Relaxed surfaces of V5Mn4Fe2 (R-3m)

Miller indices refer to the conventional cell with roughly a = 4.2 Å, c = 28.5 Å. A slab's termination, or an adsorbate's site, needn't be the most stable one. Unless it was free, the lattice is the bulk crystal's, which may come from another functional.

A (0001) slab (4 Fe, 8 Mn and 10 V atoms, net moment 9.9 μB), relaxed in r2SCAN with the first 12 atoms held:
22
Lattice="4.1519 0 0 -2.0759 3.5956 0 0 0 32.8228" pbc="T T F"
Mn 0 2.397 11.633
V 0 0 12.516
Mn 2.076 1.199 13.347
V 0 2.397 14.243
Fe 0 0 15.075
Fe 2.076 1.199 15.995
V 0 2.397 16.828
Mn 0 0 17.723
V 2.076 1.199 18.554
Mn 0 2.397 19.438
V 0 0 20.309
Mn 2.076 1.199 21.181
V 0 0 7.315
Mn 2.076 1.199 8.27
V 0 2.397 8.976
Mn 0 0 9.879
V 2.076 1.199 10.763
V 0 2.397 22.08
Mn 0 0 22.843
V 2.076 1.199 23.939
Fe 0 2.397 24.495
Fe 0 0 25.283

A (0 1 -1 11) slab (10 Fe, 20 Mn and 25 V atoms, net moment 28.4 μB), relaxed in r2SCAN:
55
Lattice="4.1519 0 0 2.0759 16.278 0 0 0 23.0379" pbc="T T F"
V 4.152 1.761 7.131
V 2.076 14.993 7.117
V 4.152 4.753 7.22
V 2.076 11.884 7.23
Mn 2.076 0.253 7.311
V 4.152 7.727 7.271
Mn 4.152 13.504 7.324
Mn 2.076 3.268 7.351
Mn 2.076 6.225 7.385
Fe 2.076 9.08 7.475
Fe 4.152 10.564 7.496
Mn 4.152 0.3 9.32
Mn 4.152 3.275 9.347
Mn 2.076 13.594 9.347
V 4.152 15.076 9.346
V 2.076 1.798 9.369
V 2.076 4.764 9.427
Fe 4.152 6.219 9.402
V 4.152 12.087 9.399
Fe 2.076 7.697 9.519
V 4.152 9.119 9.475
Mn 2.076 10.647 9.487
Mn 2.076 0.343 11.439
V 4.152 1.839 11.471
Fe 2.076 3.28 11.484
V 2.076 12.171 11.519
Mn 4.152 13.659 11.481
V 2.076 15.157 11.464
Fe 4.152 4.783 11.554
V 2.076 6.224 11.567
Mn 4.152 7.721 11.599
V 2.076 9.184 11.573
Mn 4.152 10.682 11.557
Fe 4.152 0.367 13.519
Fe 2.076 1.845 13.636
V 4.152 3.299 13.611
V 4.152 12.254 13.639
Mn 2.076 13.694 13.551
V 4.152 15.222 13.563
Mn 2.076 4.789 13.691
V 4.152 6.265 13.669
Mn 2.076 7.764 13.718
V 4.152 9.266 13.692
Mn 2.076 10.748 13.691
Fe 4.152 13.777 15.542
Fe 2.076 15.261 15.563
Mn 4.152 1.838 15.653
Mn 4.152 4.795 15.687
Mn 4.152 7.811 15.727
Mn 4.152 10.838 15.714
V 2.076 0.336 15.767
V 2.076 3.311 15.818
V 2.076 12.458 15.808
V 2.076 6.303 15.907
V 2.076 9.348 15.921

A (11-20) slab (10 Fe, 20 Mn and 25 V atoms, net moment 25.1 μB), relaxed in r2SCAN:
55
Lattice="7.1912 0 0 2.3971 9.5476 0 0 0 22.8637" pbc="T T F"
V 0 0 7.14
V 2.391 1.776 7.19
V 7.197 7.772 7.19
Mn 4.798 0.878 7.303
Mn 7.199 2.63 7.296
V 4.802 3.472 7.294
V 4.786 6.075 7.294
Mn 2.389 6.918 7.296
Mn 4.79 8.67 7.303
Fe 2.346 4.295 7.429
Fe 7.243 5.253 7.429
V 3.596 0 9.336
Mn 1.196 0.868 9.314
V 6.01 1.746 9.346
Mn 3.599 2.582 9.332
Mn 5.989 6.966 9.332
V 3.578 7.802 9.346
Mn 8.392 8.679 9.314
V 1.211 3.473 9.385
Fe 5.989 4.311 9.36
Fe 3.599 5.237 9.36
V 8.378 6.075 9.385
V 0 0 11.432
Mn 4.792 0.874 11.432
V 2.4 1.748 11.432
Mn 7.18 2.577 11.432
V 4.798 3.478 11.432
Fe 2.402 4.315 11.432
Fe 7.186 5.233 11.432
V 4.791 6.07 11.432
Mn 2.408 6.971 11.432
V 7.188 7.799 11.432
Mn 4.796 8.674 11.432
V 3.596 0 13.527
Mn 1.196 0.868 13.55
V 6.01 1.746 13.518
Mn 3.599 2.582 13.532
V 1.211 3.473 13.478
Fe 5.989 4.311 13.504
Fe 3.599 5.237 13.504
V 8.378 6.075 13.478
Mn 5.989 6.966 13.532
V 3.578 7.802 13.518
Mn 8.392 8.679 13.55
Fe 2.346 4.295 15.434
Fe 7.243 5.253 15.434
Mn 4.798 0.878 15.56
Mn 7.199 2.63 15.568
V 4.802 3.472 15.57
V 4.786 6.075 15.57
Mn 2.389 6.918 15.568
Mn 4.79 8.67 15.56
V 0 0 15.723
V 2.391 1.776 15.674
V 7.197 7.772 15.674

A (10-11) slab (6 Fe, 12 Mn and 15 V atoms, net moment 15.6 μB), relaxed in r2SCAN:
33
Lattice="4.1519 0 0 -2.0759 9.6225 0 0 0 24.9409" pbc="T T F"
Mn 2.076 0.964 7.487
V 2.076 4.064 7.474
V 0 7.647 7.809
Fe 0 5.229 8.4
Mn 0 2.659 8.532
V 2.076 9.612 8.751
Mn 2.076 6.986 9.127
Fe 2.076 4.424 9.708
V 2.076 1.918 9.826
Mn 0 8.893 10.083
V 0 6.322 10.536
V 0 3.748 10.898
Mn 0 1.144 11.134
V 2.076 8.192 11.45
Fe 2.076 5.657 11.843
Mn 2.076 2.984 12.164
V 2.076 0.448 12.47
Mn 0 7.534 12.777
Fe 0 4.862 13.098
V 0 2.327 13.491
Mn 2.076 9.374 13.807
V 2.076 6.77 14.043
V 2.076 4.196 14.405
Mn 2.076 1.625 14.858
V 0 8.601 15.115
Fe 0 6.094 15.233
Mn 0 3.532 15.814
V 0 0.906 16.19
Mn 2.076 7.859 16.408
Fe 2.076 5.29 16.541
V 2.076 2.871 17.132
V 0 6.454 17.467
Mn 0 9.554 17.454

A (01-18) slab (10 Fe, 20 Mn and 25 V atoms, net moment 26.8 μB), relaxed in r2SCAN with the first 19 atoms held:
55
Lattice="4.1519 0 0 0 13.5312 0 0 0 27.0344" pbc="T T F"
V 0 11.775 11.438
Mn 2.076 10.311 11.666
V 0 8.838 11.886
Mn 2.076 7.403 12.143
V 0 5.921 12.354
Fe 2.076 4.485 12.61
Fe 0 2.986 12.804
V 2.076 1.55 13.06
Mn 0 0.068 13.271
V 2.076 12.164 13.528
Mn 0 10.691 13.747
V 2.076 9.227 13.975
Mn 0 7.763 14.204
V 2.076 6.29 14.423
Mn 0 4.855 14.68
V 2.076 3.373 14.891
Fe 0 1.937 15.147
Fe 2.076 0.438 15.341
V 0 12.533 15.597
V 0 10.828 7.306
Fe 2.076 9.52 7.722
V 2.076 6.698 7.902
Fe 0 8.091 7.881
Mn 0 5.22 8.25
V 2.076 3.737 8.336
Mn 0 2.265 8.716
V 2.076 0.753 8.767
Mn 0 12.838 9.176
V 2.076 11.391 9.318
Mn 0 9.978 9.616
V 2.076 8.448 9.848
Fe 0 7.039 10.097
Fe 2.076 5.547 10.239
V 0 4.11 10.508
Mn 2.076 2.631 10.692
V 0 1.181 10.967
Mn 2.076 13.256 11.184
Mn 2.076 11.032 15.811
V 0 9.612 16.064
Mn 2.076 8.143 16.335
V 0 6.685 16.535
Mn 2.076 5.211 16.784
V 0 3.725 16.99
Mn 2.076 2.272 17.259
V 0 0.789 17.427
Fe 0 11.39 17.692
Fe 2.076 12.898 17.74
V 2.076 10.177 18.209
Mn 0 8.552 18.338
V 2.076 7.093 18.734
Mn 0 5.564 18.77
Mn 0 2.572 19.232
V 2.076 4.109 19.198
V 2.076 1.113 19.577
Mn 0 13.022 19.621
